Relaxed structures from a DFT study of the fcc Ir(111) / 12.1 C atoms per nm² / fcc Ir(111) junction

They can include metastable forms and reference structures, such as a clean host or a free molecule. Learned potentials proposed many of the starting structures, and made any amorphous part.

One of the parted halves (C5Ir45), relaxed in r2SCAN with the first 18 atoms held:
50
Lattice="8.1564 0 0 -4.0782 7.0637 0 0 0 35" pbc="T T F"
Ir -0.011 1.563 25.346
Ir 2.707 1.563 25.346
Ir 5.426 1.563 25.346
Ir -1.371 3.918 25.346
Ir 1.348 3.918 25.346
Ir 4.067 3.918 25.346
Ir -2.73 6.272 25.346
Ir -0.011 6.272 25.346
Ir 2.707 6.272 25.346
Ir 1.348 0.778 27.566
Ir 4.067 0.778 27.566
Ir 6.786 0.778 27.566
Ir -0.011 3.133 27.566
Ir 2.707 3.133 27.566
Ir 5.426 3.133 27.566
Ir -1.371 5.487 27.566
Ir 1.348 5.487 27.566
Ir 4.067 5.487 27.566
C -0.104 3.245 17.268
C -0.084 4.583 17.269
C 5.431 0.146 17.477
C 1.512 0.807 17.526
C 4.047 5.316 17.567
Ir -0.053 6.215 18.409
Ir -0.03 1.618 18.453
Ir 2.68 6.267 18.546
Ir -2.724 6.252 18.615
Ir 2.747 1.593 18.702
Ir 5.407 1.613 18.655
Ir 4.052 3.82 18.731
Ir -1.438 3.878 18.797
Ir 1.348 3.89 18.767
Ir 1.332 0.773 20.937
Ir 4.074 0.754 20.899
Ir 6.819 0.789 20.89
Ir 2.707 3.138 20.939
Ir -1.376 5.518 20.896
Ir 1.372 5.492 20.935
Ir -0.009 3.136 20.991
Ir 5.416 3.151 20.973
Ir 4.073 5.511 20.956
Ir 6.78 2.347 23.134
Ir 1.358 2.352 23.144
Ir -0.011 4.713 23.144
Ir 2.71 4.707 23.147
Ir -1.359 7.06 23.131
Ir 1.358 7.061 23.123
Ir 4.067 7.062 23.138
Ir 4.072 2.34 23.178
Ir -2.72 4.71 23.17
